Relaxed point defects in ZnBa2N2 (I4/mmm)

Each is one defect in a periodic cell, named by the atoms that it adds and removes. Nearby atoms may have rearranged, and its site needn't be the most stable one. Unless it was free, the lattice is the bulk crystal's, which may come from another functional.

One N vacancy (Ba24N23Zn12), relaxed in r2SCAN:
59
Lattice="-8.3496 8.3496 0 -2.0874 -10.437 6.4534 2.0874 10.437 6.4534" pbc="T T T"
Zn 0 0 0.014
Zn -4.175 4.175 0.012
N -4.175 4.175 1.841
Ba -2.194 2.194 2.011
Ba -6.155 6.155 2.011
Ba 0 0 4.415
Ba -4.196 -4.196 4.501
Ba -8.361 -0.011 4.471
Ba -4.176 -0.008 4.478
Ba -8.358 4.173 4.478
Ba -4.175 4.175 4.512
Ba 0.008 4.176 4.478
Ba -4.173 8.358 4.478
Ba 0.011 8.361 4.471
Ba -4.154 12.545 4.501
N -2.093 -6.253 4.647
N -6.253 -2.093 4.647
N -2.029 -2.029 4.627
N -2.047 2.047 4.613
N -6.303 6.303 4.613
N -6.32 10.379 4.627
N -2.097 10.443 4.647
N -6.256 14.603 4.647
N -6.242 2.107 4.656
N -2.107 6.242 4.656
Zn -2.07 2.07 6.441
Zn -6.279 6.279 6.441
Zn -2.091 -6.285 6.472
Zn -6.285 -2.091 6.472
Zn -2.067 -2.067 6.452
Zn -6.255 2.095 6.475
Zn -2.095 6.255 6.475
Zn -6.283 10.416 6.452
Zn -2.065 10.441 6.472
Zn -6.258 14.634 6.472
N -2.095 -6.305 8.297
N -6.305 -2.095 8.297
N -2.102 -2.102 8.274
N -6.288 2.062 8.302
N -2.097 2.097 8.264
N -6.253 6.253 8.264
N -2.062 6.288 8.302
N -2.044 10.445 8.297
N -6.247 10.452 8.274
N -6.254 14.655 8.297
Ba 0 0 8.425
Ba -4.148 -4.148 8.479
Ba -4.156 0.005 8.47
Ba -8.245 0.105 8.472
Ba -8.344 4.194 8.47
Ba -4.175 4.175 8.467
Ba -0.005 4.156 8.47
Ba -0.105 8.245 8.472
Ba -4.194 8.344 8.47
Ba -4.202 12.498 8.479
Ba -2.076 2.076 10.917
Ba -6.273 6.273 10.917
N 0 0 11.066
N -4.175 4.175 11.102
